Relaxed surfaces of TaInF6 (R-3)

Miller indices refer to the conventional cell with roughly a = 7.6 Å, c = 7.9 Å. A slab's termination, or an adsorbate's site, needn't be the most stable one. Unless it was free, the lattice is the bulk crystal's, which may come from another functional.

A (10-14) slab (36 F, 6 In and 6 Ta atoms), relaxed in r2SCAN with the first 22 atoms held:
48
Lattice="7.5587 0 0 0 9.1155 0 0 0 27.1287" pbc="T T F"
F 4.855 6.674 11.227
F 2.281 7.374 11.438
F 7.137 8.513 11.377
F 1.498 1.182 11.914
F 4.201 0.043 11.975
F 6.483 1.882 12.125
In 3.779 2.854 12.62
Ta 3.779 7.412 12.62
F 1.076 3.826 13.115
F 6.061 4.526 13.326
F 3.357 5.665 13.265
F 5.277 7.45 13.803
F 0.422 6.31 13.864
F 2.703 8.15 14.013
In 0 0.006 14.509
Ta 0 4.564 14.509
F 4.855 0.978 15.004
F 2.281 1.678 15.215
F 7.137 2.817 15.153
F 1.498 4.602 15.691
F 4.201 3.462 15.752
F 6.483 5.302 15.902
F 4.66 3.114 7.593
F 2.146 4.084 7.955
F 4.259 5.748 8.375
Ta 3.739 4.038 8.94
In 3.739 9.058 9.019
F 1.108 0.391 9.37
F 6.037 1.034 9.575
F 3.331 2.244 9.675
F 0.387 2.904 10.13
F 5.278 3.997 10.118
F 2.741 4.664 10.466
Ta -0.001 1.136 10.737
In 7.512 5.457 10.697
Ta 3.78 1.724 16.391
In 3.826 6.519 16.432
F 1.038 7.312 16.663
F 6.06 7.979 17.011
F 3.392 9.072 16.998
F 0.448 0.616 17.454
F 5.301 1.826 17.554
F 2.671 2.469 17.759
In 0.04 2.918 18.11
Ta 0.04 7.937 18.189
F 7.079 6.228 18.753
F 1.633 7.891 19.173
F 6.678 8.861 19.536

A (10-11) slab (36 F, 6 In and 6 Ta atoms), relaxed in r2SCAN with the first 18 atoms held:
48
Lattice="5.0951 0 0 1.0234 10.1386 0 0 0 30.0128" pbc="T T F"
In 2.036 3.384 12.488
In 2.548 8.453 12.488
F 4.766 1.968 13.437
F 5.278 7.038 13.437
F 2.543 0.588 14
F 3.055 5.658 14
F 5.485 4.574 14.579
F 5.997 9.643 14.579
Ta 4.072 1.132 15.006
Ta 4.583 6.201 15.006
F 3.17 2.759 15.434
F 3.681 7.828 15.434
F 0.505 1.675 16.013
F 1.017 6.745 16.013
F 3.377 0.295 16.576
F 3.889 5.365 16.576
In 1.524 3.949 17.525
In 2.036 9.019 17.525
In 2.937 8.146 7.778
F 0.325 1.299 8.407
F 1.088 6.385 8.369
F 3.949 4.924 8.527
F 4.195 10.09 9.01
F 1.541 9.051 9.517
Ta 5.149 5.609 9.796
F 4.073 7.243 9.796
F 1.068 4.018 9.852
Ta 4.692 0.594 9.978
F 3.822 2.174 10.502
F 1.143 1.034 11.009
F 1.315 6.42 10.988
F 4.128 5.024 11.288
F 5.089 9.751 11.509
F 4.078 2.651 18.504
F 5.038 7.378 18.724
F 1.906 1.23 19.004
F 2.757 5.982 19.025
F 4.321 0.09 19.511
Ta 3.451 1.669 20.035
F 5.094 5.159 20.217
Ta 4.017 6.793 20.217
F 3.003 8.385 20.161
F 2.53 3.351 20.496
F 4.972 2.312 21.002
F 5.218 7.479 21.485
F 2.723 0.965 21.606
F 2.984 6.017 21.644
In 1.135 4.256 22.235

A (3-2-12) slab (30 F, 5 In and 5 Ta atoms), relaxed in r2SCAN with the first 18 atoms held:
40
Lattice="6.8341 0 0 0.763 9.0836 0 0 0 26.6206" pbc="T T F"
Ta 5.308 0.702 11.214
In 5.69 5.244 11.214
F 1.269 3.159 11.642
F 3.496 0.816 11.804
F 6.226 8.02 11.923
F 1.736 5.613 12.601
F 3.703 3.733 12.72
F 5.93 1.391 12.883
Ta 1.891 3.847 13.31
In 2.273 8.389 13.31
F 4.686 6.304 13.738
F 6.913 3.961 13.9
F 2.046 2.081 14.019
F 5.153 8.758 14.697
F 7.12 6.878 14.816
F 2.513 4.535 14.979
In 4.927 2.45 15.406
Ta 5.308 6.992 15.406
F 2.246 5.955 7.505
F 2.688 8.394 8.607
F 4.609 6.397 8.786
Ta 2.76 6.557 9.197
In 2.12 1.745 9.312
F 4.673 0.105 9.54
F 0.959 6.627 9.815
F 2.887 4.782 9.894
F 5.255 2.474 10.514
F 0.317 0.56 10.637
F 3.345 7.243 10.918
F 0.438 0.451 15.702
F 3.465 7.134 15.984
F 5.361 5.22 16.106
F 0.895 2.912 16.727
F 2.824 1.067 16.805
F 5.943 7.59 17.08
In 1.662 5.949 17.309
Ta 1.022 1.137 17.423
F 6.007 1.297 17.835
F 1.857 8.384 18.013
F 1.536 1.739 19.115

A (12-32) slab (30 F, 5 In and 5 Ta atoms), relaxed in r2SCAN with the first 18 atoms held:
40
Lattice="6.8341 0 0 -0.763 9.0836 0 0 0 27.0887" pbc="T T F"
In 4.927 3.84 11.448
Ta 4.545 8.381 11.448
F 5.93 1.103 11.455
F 0.973 5.262 11.642
F 2.733 8.97 11.57
F 2.94 4.648 13.422
F 4.7 8.356 13.351
In 1.51 0.695 13.544
F 0.506 3.432 13.538
Ta 1.128 5.236 13.544
F 1.75 7.041 13.551
F 4.39 2.117 13.738
F 6.15 5.825 13.666
F 1.283 5.211 15.447
F 6.357 1.503 15.518
F 3.924 0.287 15.634
Ta 4.545 2.092 15.64
In 4.164 6.633 15.64
F 1.919 2.493 7.587
F 1.514 0.673 9.53
F 3.852 2.094 9.489
Ta 1.992 2.531 9.452
F 2.562 4.365 9.469
F 0.194 3.128 9.622
F 4.439 8.316 9.569
In 1.375 7.117 9.651
F 2.126 2.515 11.389
F -0.458 7.758 11.351
F 3.9 6.581 11.467
F 5.19 3.892 15.621
F 2.714 2.715 15.737
F 0.131 7.958 15.699
In 0.881 3.356 17.438
F 4.651 2.157 17.52
F 2.063 7.345 17.467
F 1.506 0.717 17.559
F -0.306 6.108 17.62
Ta 0.264 7.942 17.637
F 5.239 8.379 17.6
F 0.337 7.98 19.501

A (41-50) slab (48 F, 8 In and 8 Ta atoms), relaxed in r2SCAN with the first 32 atoms held:
64
Lattice="7.889 0 0 -2.6297 11.5461 0 0 0 27.6584" pbc="T T F"
F 6.381 0.802 11.55
F 4.138 2.345 11.638
F 1.508 4.231 11.599
In -1.315 5.773 11.687
Ta 2.63 5.773 11.687
F 1.121 9.201 11.735
F 3.751 7.315 11.774
F -1.121 10.744 11.823
F 3.751 4.926 12.979
F -1.121 8.354 13.027
F 1.508 6.468 13.066
Ta 0 9.897 13.115
In 3.945 9.897 13.115
F 1.121 1.779 13.164
F 1.121 11.439 13.203
F 6.768 3.321 13.251
F 1.121 9.049 14.407
F 6.768 0.932 14.456
Ta 0 2.474 14.543
In 3.945 2.474 14.543
F -1.121 10.592 14.495
F 1.121 4.017 14.631
F 6.381 5.902 14.592
F 4.138 7.445 14.68
F 1.121 1.627 15.835
F 6.768 3.169 15.923
F 4.138 5.055 15.884
In 1.315 6.598 15.972
Ta 5.259 6.598 15.972
F 3.751 10.026 16.021
F 4.138 0.022 16.108
F -1.508 8.14 16.06
F -1.28 8.576 7.399
F 4.212 9.863 7.577
F 4.5 7.474 8.816
Ta 5.431 9.102 8.773
F 4.122 2.373 8.92
F -1.419 10.744 8.934
F 6.512 1.045 8.959
In 1.341 9.014 9.14
F -1.136 8.34 10.007
F 4.208 0.061 10.168
Ta 5.26 1.679 10.239
In 1.221 1.384 10.266
F 3.737 5.084 10.331
F 4.395 9.726 10.269
F 6.306 3.271 10.379
F 1.491 6.652 10.403
F 6.398 5.719 17.256
F 4.152 7.287 17.328
F 1.583 9.1 17.28
F 3.494 2.645 17.389
Ta 2.629 10.692 17.42
In -1.221 10.987 17.392
F 6.31 0.764 17.49
F 1.136 4.03 17.651
In 6.548 3.357 18.518
F 1.419 1.627 18.725
F 3.767 9.997 18.738
F 1.377 11.325 18.699
F 3.389 4.897 18.842
Ta 2.458 3.269 18.885
F 3.677 2.508 20.081
F 1.28 3.795 20.26

A (10-10) slab (30 F, 5 In and 5 Ta atoms), relaxed in r2SCAN with the first 14 atoms held:
40
Lattice="7.5587 0 0 0 7.889 0 0 0 26.6003" pbc="T T F"
F 1.498 1.508 11.496
F 3.357 4.138 11.814
F 6.483 1.508 12.227
F 4.855 6.381 12.192
F 0.422 3.751 12.604
F 2.281 6.381 12.923
In 3.779 1.315 13.3
Ta 3.779 5.259 13.3
F 5.277 4.138 13.678
F 7.137 6.768 13.996
F 1.076 1.121 14.374
F 2.703 4.138 14.409
F 4.201 6.381 14.786
F 6.061 1.121 15.105
F 3.621 6.539 7.444
F 4.735 1.097 7.84
F 2.193 0.685 8.673
Ta 3.852 7.723 8.897
In 3.599 3.972 9.183
F 5.48 6.761 9.34
F 7.073 1.523 9.663
F 2.94 6.334 9.947
F 1.118 3.717 9.99
F 4.15 0.872 10.489
F 6.103 3.814 10.732
Ta 0 2.62 11.108
In 7.37 6.625 11.13
Ta 0 0.01 15.492
In 0.189 3.894 15.47
F 1.455 6.705 15.868
F 3.408 1.758 16.112
F 6.441 6.802 16.611
F 4.618 4.185 16.654
F 0.486 1.107 16.937
F 2.079 3.758 17.26
In 3.96 6.547 17.418
Ta 3.706 2.795 17.704
F 5.365 1.945 17.927
F 2.823 1.532 18.76
F 3.938 3.98 19.157
